Relaxed point defects in SrO (Fm-3m)

Each is one defect in a periodic cell, named by the atoms that it adds and removes. Nearby atoms may have rearranged, and its site needn't be the most stable one. Unless it was free, the lattice is the bulk crystal's, which may come from another functional.

Ti in place of one Sr atom (O27Sr26Ti, charge +2), relaxed in r2SCAN:
54
Lattice="-7.7398 0 7.7398 0 7.7398 7.7398 -7.7398 7.7398 0" pbc="T T T"
O -7.731 7.794 2.023
Sr -2.538 0.026 2.552
Sr -5.146 2.598 2.592
O -2.556 2.583 2.573
O -5.17 5.204 2.572
Sr -2.587 5.174 2.606
Sr -7.732 10.358 2.625
Sr -7.731 2.619 5.132
O -7.73 10.269 5.141
Sr -5.182 0.029 5.202
O -5.168 2.587 5.183
Sr -2.577 2.599 5.162
Sr -10.326 5.174 5.156
O -7.73 5.174 5.177
Sr -5.135 5.178 5.154
O -2.554 5.204 5.188
Sr -7.73 7.728 5.215
O -10.298 7.756 5.182
O -5.166 7.76 5.185
Sr -7.731 12.921 5.25
Ti -7.73 0.324 7.749
O -7.732 2.198 7.748
Sr -10.349 2.621 7.75
Sr -7.732 5.167 7.745
Sr -10.263 7.732 7.748
O -7.733 7.673 7.745
O -2.008 7.802 7.748
O -10.34 10.271 7.747
Sr -7.733 10.297 7.749
O -5.124 10.271 7.747
Sr -12.855 10.356 7.748
O -7.732 12.728 7.744
Sr -5.237 12.914 7.749
O -10.299 5.179 7.751
O -5.163 5.177 7.751
Sr -5.201 7.727 7.752
O -13.464 7.799 7.75
Sr -10.227 12.923 7.75
Sr -7.731 12.921 10.238
O -7.729 5.174 10.314
Sr -7.729 7.731 10.276
Sr -12.921 7.765 10.297
O -10.295 7.755 10.314
O -5.166 7.757 10.319
O -12.905 10.324 10.313
Sr -10.313 10.337 10.333
Sr -12.875 12.917 10.345
O -10.293 12.944 10.313
O -7.73 10.269 10.357
Sr -10.278 7.765 12.942
Sr -12.885 10.342 12.904
O -10.294 10.322 12.924
O -12.909 12.949 12.927
O -7.732 7.796 13.482

Ti in place of one Sr atom (O27Sr26Ti, atomic moments summing to 1.6 μB), loosely relaxed in r2SCAN:
54
Lattice="-7.7398 0 7.7398 0 7.7398 7.7398 -7.7398 7.7398 0" pbc="T T T"
Ti -7.743 7.738 0.051
O -7.737 7.739 2.522
O -2.58 2.579 2.567
Sr -7.737 5.196 2.556
O -5.157 5.16 2.567
Sr -10.277 7.74 2.558
Sr -5.196 7.74 2.555
Sr -7.738 10.283 2.557
Sr -2.579 2.58 5.148
Sr -5.158 5.157 5.147
Sr -7.737 7.744 5.135
O -5.16 2.576 5.169
O -7.738 5.164 5.183
O -2.576 5.163 5.169
O -10.32 7.74 5.184
O -5.155 7.737 5.184
O -7.74 10.324 5.185
O -7.736 2.334 7.746
Sr -10.286 2.553 7.737
Sr -5.187 2.55 7.739
Sr -12.927 5.192 7.737
O -10.307 5.172 7.735
Sr -7.737 5.161 7.734
O -5.167 5.176 7.735
O -13.166 7.741 7.746
Sr -10.307 7.741 7.734
O -7.741 7.734 7.715
Sr -5.179 7.743 7.734
O -2.299 7.739 7.746
O -10.304 10.307 7.733
Sr -7.735 10.309 7.735
O -5.164 10.311 7.734
Sr -10.286 12.929 7.738
O -7.738 13.139 7.745
Sr -10.317 5.16 10.321
O -7.738 5.157 10.285
Sr -5.161 5.161 10.322
O -10.32 7.739 10.285
Sr -7.734 7.74 10.309
O -5.149 7.738 10.285
O -12.895 10.319 10.307
Sr -10.316 10.318 10.32
O -7.739 10.323 10.286
Sr -5.162 10.318 10.321
O -10.319 12.899 10.307
Sr -7.736 5.211 12.918
Sr -10.267 7.74 12.918
O -7.739 7.742 12.855
Sr -5.208 7.737 12.92
Sr -12.9 10.317 12.888
O -10.317 10.316 12.905
Sr -7.738 10.274 12.919
O -12.898 12.9 12.907
Sr -10.317 12.899 12.889

Ti in place of one Sr atom (O27Sr26Ti, charge -2, atomic moments summing to 1.8 μB), loosely relaxed in r2SCAN:
54
Lattice="-7.7398 0 7.7398 0 7.7398 7.7398 -7.7398 7.7398 0" pbc="T T T"
O -7.737 7.74 2.502
O -2.583 2.58 2.578
O -5.153 5.158 2.577
Sr -7.731 7.741 5.131
Sr -5.167 10.315 5.15
Sr -5.192 0.001 5.192
Sr -7.739 2.546 5.193
O -5.154 2.584 5.156
O -7.739 5.179 5.165
Sr -5.163 5.161 5.154
O -2.584 5.156 5.154
O -10.304 7.739 5.165
O -5.162 7.738 5.165
Sr -10.316 10.316 5.156
O -7.742 10.303 5.164
Ti -7.739 0.012 7.738
Sr -10.272 2.544 7.736
Sr -5.199 2.539 7.734
O -7.737 2.554 7.735
Sr -7.734 5.136 7.736
O -10.312 5.175 7.732
O -5.16 5.171 7.736
O -12.962 7.737 7.738
Sr -10.342 7.744 7.735
O -7.743 7.736 7.732
Sr -5.145 7.735 7.734
O -2.516 7.744 7.736
O -10.311 10.308 7.736
Sr -7.737 10.337 7.735
O -5.159 10.305 7.734
Sr -10.271 12.94 7.733
O -7.734 12.922 7.736
Sr -5.199 12.938 7.737
Sr -7.735 2.546 10.278
Sr -10.313 5.159 10.314
O -7.738 5.177 10.307
Sr -5.164 5.165 10.318
Sr -12.935 7.744 10.281
O -10.308 7.737 10.307
Sr -7.736 7.739 10.334
O -5.165 7.741 10.305
O -12.889 10.326 10.311
Sr -10.312 10.315 10.316
O -7.738 10.301 10.306
Sr -5.164 10.319 10.318
O -10.325 12.893 10.311
Sr -7.739 12.934 10.278
Sr -10.28 15.475 10.281
Sr -7.739 5.195 12.933
Sr -10.279 7.739 12.933
O -10.326 10.323 12.894
O -12.894 12.895 12.897
Sr -10.314 12.901 12.889
O -7.737 7.741 12.964

Ti in place of one Sr atom (O27Sr26Ti, charge -4), loosely relaxed in r2SCAN:
54
Lattice="-7.7398 0 7.7398 0 7.7398 7.7398 -7.7398 7.7398 0" pbc="T T T"
Sr -2.515 2.518 0.002
O -7.735 7.738 2.358
O -2.592 2.592 2.589
O -5.146 5.15 2.587
Sr -10.306 5.169 5.144
O -2.578 5.156 5.149
Sr -7.747 7.74 5.141
Sr -7.734 2.532 5.211
O -5.15 2.581 5.152
O -7.738 5.176 5.16
Sr -5.156 5.159 5.167
O -10.316 7.739 5.156
O -5.176 7.74 5.156
Sr -2.536 7.74 5.211
Sr -10.311 10.319 5.167
O -7.73 10.307 5.153
Sr -7.735 12.95 5.217
O -7.747 2.51 7.734
Sr -5.216 2.53 7.73
O -10.319 5.168 7.727
Sr -7.744 5.152 7.737
O -5.179 5.185 7.742
Sr -2.523 5.21 7.728
Ti -15.477 7.744 7.744
O -13.006 7.734 7.734
Sr -10.323 7.733 7.733
O -7.732 7.741 7.738
Sr -5.14 7.742 7.732
O -2.462 7.746 7.737
O -10.3 10.292 7.742
Sr -7.736 10.33 7.73
O -5.162 10.31 7.729
O -7.732 12.966 7.739
Sr -5.225 12.96 7.741
Sr -7.741 2.531 10.252
Sr -10.308 5.169 10.307
O -7.738 5.172 10.315
Sr -5.157 5.16 10.317
Sr -12.942 7.74 10.258
O -10.304 7.74 10.312
Sr -7.734 7.735 10.338
O -5.165 7.742 10.311
Sr -2.527 7.741 10.26
O -12.898 10.324 10.309
Sr -10.321 10.321 10.319
O -7.738 10.3 10.309
Sr -5.169 10.312 10.311
O -10.32 12.898 10.307
Sr -7.737 12.944 10.257
Sr -5.215 7.737 12.948
Sr -12.9 10.309 12.886
O -10.323 10.331 12.896
O -12.884 12.887 12.894
O -7.745 7.742 13.103

Ti in place of one Sr atom (O27Sr26Ti, charge +1, atomic moments summing to 0.9 μB), loosely relaxed in r2SCAN:
54
Lattice="-7.7398 0 7.7398 0 7.7398 7.7398 -7.7398 7.7398 0" pbc="T T T"
Ti -7.748 7.737 0.204
O -7.738 7.74 2.303
Sr -5.159 2.58 2.584
O -2.569 2.581 2.572
Sr -7.738 5.162 2.582
O -5.171 5.158 2.576
Sr -2.582 5.159 2.583
Sr -7.741 10.315 2.582
Sr -7.74 7.74 5.136
O -5.173 2.577 5.18
Sr -2.586 2.586 5.154
O -7.739 5.169 5.164
Sr -5.149 5.154 5.158
O -2.565 5.162 5.178
O -10.303 7.74 5.17
O -5.175 7.741 5.171
O -7.737 10.312 5.165
Sr -12.914 5.199 7.748
O -10.294 5.162 7.739
Sr -7.736 5.239 7.718
O -5.179 5.164 7.74
Sr -2.558 5.2 7.747
Sr -10.352 7.74 7.728
O -7.734 7.738 7.683
Sr -5.122 7.738 7.726
Sr -7.738 10.237 7.722
Sr -12.918 10.276 7.75
O -10.293 10.318 7.735
O -5.179 10.315 7.74
Sr -2.56 10.283 7.744
O -7.736 2.011 7.753
O -13.086 7.739 7.776
O -2.356 7.742 7.779
O -7.738 13.474 7.753
O -7.737 5.139 10.265
Sr -12.897 7.741 10.306
O -10.319 7.739 10.283
Sr -7.735 7.74 10.306
O -5.153 7.739 10.281
Sr -2.575 7.739 10.312
O -12.911 10.323 10.317
Sr -10.322 10.318 10.319
O -7.74 10.341 10.266
Sr -12.895 12.901 10.324
O -10.306 12.896 10.314
O -7.742 7.741 12.796
Sr -7.74 5.229 12.903
Sr -10.26 7.738 12.926
Sr -5.222 7.739 12.926
Sr -12.886 10.326 12.899
O -10.303 10.315 12.916
Sr -7.737 10.252 12.906
O -12.915 12.903 12.919
Sr -10.329 12.892 12.898

Ti in place of one Sr atom (O27Sr26Ti, charge +2), relaxed in HSE06:
54
Lattice="-7.7398 0 7.7398 0 7.7398 7.7398 -7.7398 7.7398 0" pbc="T T T"
Sr -2.611 2.617 0.009
O -7.73 7.796 2.011
Sr -2.534 0.03 2.552
Sr -5.147 2.594 2.594
O -2.555 2.586 2.572
O -5.17 5.204 2.57
Sr -2.587 5.177 2.603
Sr -7.731 10.358 2.627
Sr -7.73 2.618 5.129
O -7.73 10.265 5.139
Sr -5.187 0.028 5.204
O -5.166 2.586 5.185
Sr -2.575 2.596 5.163
Sr -10.324 5.178 5.155
O -7.731 5.177 5.184
Sr -5.137 5.177 5.155
O -2.554 5.206 5.187
Sr -7.733 7.73 5.228
O -10.297 7.755 5.184
O -5.169 7.754 5.185
Sr -7.73 12.917 5.257
Ti -7.73 0.335 7.748
O -7.731 2.189 7.748
O -10.293 5.178 7.749
Sr -7.731 5.185 7.747
O -5.165 5.181 7.749
Sr -10.251 7.73 7.747
O -7.731 7.679 7.748
Sr -5.212 7.731 7.749
O -13.473 7.801 7.75
O -1.995 7.799 7.749
O -10.341 10.265 7.748
Sr -7.734 10.298 7.746
O -5.123 10.269 7.748
Sr -12.853 10.359 7.749
O -7.73 12.719 7.748
Sr -10.221 12.917 7.748
Sr -5.24 12.915 7.748
Sr -7.732 12.919 10.238
O -7.732 5.178 10.312
Sr -7.729 7.731 10.268
Sr -12.924 7.766 10.294
O -10.292 7.755 10.312
O -5.166 7.753 10.314
O -12.906 10.324 10.312
Sr -10.315 10.335 10.334
Sr -12.879 12.916 10.343
O -10.294 12.946 10.31
O -7.731 10.265 10.356
Sr -10.278 7.769 12.945
Sr -12.886 10.335 12.904
O -10.294 10.326 12.924
O -12.909 12.946 12.928
O -7.733 7.797 13.491

Ti in place of one Sr atom (O27Sr26Ti, charge +1, atomic moments summing to 0.9 μB), relaxed in HSE06:
54
Lattice="-7.7398 0 7.7398 0 7.7398 7.7398 -7.7398 7.7398 0" pbc="T T T"
Ti -7.752 7.739 0.201
O -7.738 7.74 2.304
Sr -5.158 2.583 2.583
O -2.568 2.578 2.568
Sr -7.737 5.165 2.586
O -5.17 5.161 2.573
Sr -2.58 5.156 2.58
Sr -7.741 10.313 2.587
O -5.171 2.576 5.179
Sr -2.582 2.586 5.153
O -7.738 5.167 5.169
Sr -5.149 5.153 5.157
O -2.563 5.164 5.177
O -10.304 7.738 5.171
Sr -7.741 7.74 5.151
O -5.176 7.741 5.168
O -7.734 10.314 5.171
Sr -12.912 5.202 7.746
O -10.292 5.162 7.737
O -5.181 5.162 7.738
Sr -2.563 5.202 7.746
Sr -7.736 5.258 7.724
Sr -10.34 7.743 7.733
O -7.734 7.739 7.691
Sr -5.137 7.736 7.726
Sr -7.741 10.219 7.726
Sr -12.916 10.273 7.748
O -10.293 10.321 7.734
O -5.183 10.315 7.74
Sr -2.564 10.281 7.741
O -7.738 2.005 7.753
O -13.094 7.738 7.771
O -2.352 7.741 7.777
O -7.739 13.479 7.751
O -7.736 5.137 10.267
Sr -12.896 7.741 10.302
O -10.319 7.738 10.287
Sr -7.735 7.738 10.307
O -5.151 7.741 10.281
Sr -2.575 7.738 10.312
O -12.913 10.321 10.313
Sr -10.324 10.319 10.316
O -7.74 10.342 10.267
Sr -12.895 12.9 10.32
O -10.304 12.897 10.311
O -7.742 7.74 12.806
Sr -7.738 5.23 12.9
Sr -10.261 7.739 12.926
Sr -5.222 7.74 12.923
Sr -7.734 10.25 12.904
Sr -12.884 10.328 12.898
O -10.298 10.312 12.913
O -12.915 12.906 12.916
Sr -10.328 12.89 12.896

Ti in place of one Sr atom (O27Sr26Ti, atomic moments summing to 1.6 μB), relaxed in HSE06:
54
Lattice="-7.7398 0 7.7398 0 7.7398 7.7398 -7.7398 7.7398 0" pbc="T T T"
Ti -7.741 7.741 0.028
Sr -7.737 5.202 2.55
Sr -10.277 7.739 2.548
Sr -5.201 7.739 2.548
Sr -7.737 10.279 2.549
O -2.577 2.579 2.573
O -5.157 5.159 2.572
O -7.739 7.741 2.557
Sr -7.738 7.738 5.149
O -5.159 2.58 5.162
Sr -2.577 2.579 5.154
O -7.738 5.158 5.18
Sr -5.159 5.162 5.154
O -2.577 5.161 5.161
O -10.318 7.74 5.178
O -5.157 7.741 5.18
O -7.738 10.318 5.177
O -7.737 2.352 7.739
Sr -5.187 2.549 7.736
Sr -12.926 5.189 7.736
O -10.306 5.171 7.734
Sr -7.737 5.167 7.735
O -5.17 5.172 7.736
Sr -2.548 5.189 7.736
O -13.137 7.74 7.741
Sr -10.306 7.74 7.734
O -7.736 7.741 7.727
Sr -5.171 7.738 7.734
O -2.327 7.739 7.74
O -10.306 10.307 7.735
Sr -7.74 10.316 7.733
O -5.169 10.306 7.735
O -7.738 13.129 7.741
Sr -10.317 5.16 10.315
O -7.736 5.157 10.29
Sr -5.157 5.16 10.317
O -10.322 7.739 10.288
Sr -7.739 7.74 10.314
O -5.156 7.739 10.289
O -12.897 10.318 10.311
Sr -10.316 10.318 10.317
O -7.737 10.324 10.288
Sr -5.158 10.318 10.316
O -10.317 12.899 10.311
Sr -7.738 5.206 12.924
Sr -10.269 7.74 12.923
O -7.738 7.738 12.863
Sr -5.206 7.74 12.924
Sr -12.897 10.321 12.893
O -10.316 10.318 12.901
Sr -7.738 10.27 12.921
O -12.9 12.902 12.901
Sr -10.318 12.9 12.893
Sr -10.29 10.291 15.477

Ti in place of one Sr atom (O27Sr26Ti, charge -2, atomic moments summing to 1.8 μB), relaxed in HSE06:
54
Lattice="-7.7398 0 7.7398 0 7.7398 7.7398 -7.7398 7.7398 0" pbc="T T T"
O -2.581 2.585 2.581
O -5.154 5.154 2.58
O -7.738 7.74 2.553
Sr -7.736 7.739 5.148
O -5.156 2.583 5.15
Sr -10.316 5.163 5.158
O -7.738 5.171 5.16
Sr -5.161 5.162 5.16
O -2.581 5.157 5.151
Sr -12.935 7.74 5.197
O -10.308 7.741 5.16
O -5.165 7.739 5.162
Sr -10.316 10.317 5.161
O -7.738 10.308 5.159
Sr -5.161 10.316 5.158
Ti -7.738 0.002 7.737
Sr -5.198 2.542 7.734
O -7.739 2.586 7.735
Sr -12.939 5.204 7.736
O -10.314 5.167 7.734
Sr -7.738 5.152 7.736
O -5.166 5.175 7.735
Sr -2.538 5.198 7.734
O -12.918 7.741 7.736
Sr -10.325 7.738 7.735
O -7.738 7.738 7.734
Sr -5.15 7.742 7.736
O -2.556 7.739 7.735
O -10.31 10.305 7.736
Sr -7.737 10.324 7.735
O -5.161 10.312 7.734
O -7.736 12.891 7.736
Sr -7.738 2.54 10.272
Sr -10.313 5.164 10.309
O -7.736 5.172 10.311
Sr -5.158 5.16 10.311
Sr -12.937 7.738 10.275
O -10.311 7.742 10.309
Sr -7.739 7.741 10.319
O -5.167 7.736 10.309
Sr -2.54 7.741 10.273
O -12.895 10.321 10.318
Sr -10.315 10.319 10.312
O -7.738 10.309 10.311
Sr -5.16 10.313 10.309
O -10.319 12.898 10.318
Sr -7.737 12.94 10.273
Sr -7.738 5.2 12.938
Sr -10.278 7.74 12.936
O -7.737 7.74 12.913
O -10.321 10.324 12.891
Sr -7.738 10.279 12.937
O -12.895 12.896 12.891
Sr -10.275 10.276 15.476

Ti in place of one Sr atom (O27Sr26Ti, charge -4), relaxed in HSE06:
54
Lattice="-7.7398 0 7.7398 0 7.7398 7.7398 -7.7398 7.7398 0" pbc="T T T"
O -7.737 7.739 2.309
O -2.581 2.586 2.578
O -5.156 5.154 2.576
O -5.153 2.582 5.149
O -7.739 5.179 5.14
O -2.58 5.158 5.148
Sr -7.741 7.741 5.141
O -7.733 10.302 5.139
Sr -7.736 2.55 5.214
Sr -10.309 5.163 5.155
Sr -5.164 5.163 5.156
Sr -12.935 7.736 5.201
O -10.311 7.74 5.168
O -5.17 7.739 5.168
Sr -2.544 7.743 5.202
Sr -10.308 10.316 5.159
Sr -5.164 10.316 5.156
Sr -7.738 12.928 5.216
Sr -10.265 2.531 7.74
Sr -5.209 2.533 7.737
O -7.742 2.578 7.734
O -10.312 5.174 7.726
Sr -7.742 5.166 7.732
O -5.175 5.184 7.728
O -12.962 7.736 7.743
Sr -10.317 7.738 7.737
O -7.734 7.74 7.746
Sr -5.152 7.741 7.737
O -2.509 7.742 7.745
O -10.303 10.295 7.73
Sr -7.738 10.315 7.73
O -5.167 10.304 7.727
Sr -10.266 12.944 7.735
O -7.734 12.9 7.734
Sr -5.212 12.947 7.739
Sr -7.742 2.545 10.263
Sr -10.32 5.167 10.311
O -7.74 5.174 10.307
Sr -5.157 5.167 10.314
Sr -12.922 7.74 10.262
O -10.302 7.736 10.332
Sr -7.736 7.739 10.326
O -5.171 7.744 10.331
Sr -2.55 7.739 10.262
O -12.899 10.324 10.313
Sr -10.32 10.313 10.315
O -7.737 10.303 10.305
Sr -5.157 10.314 10.312
O -10.317 12.895 10.312
Sr -7.734 12.933 10.263
O -10.323 10.326 12.891
O -12.891 12.893 12.891
O -7.739 7.739 13.176
Ti -7.737 7.741 15.469
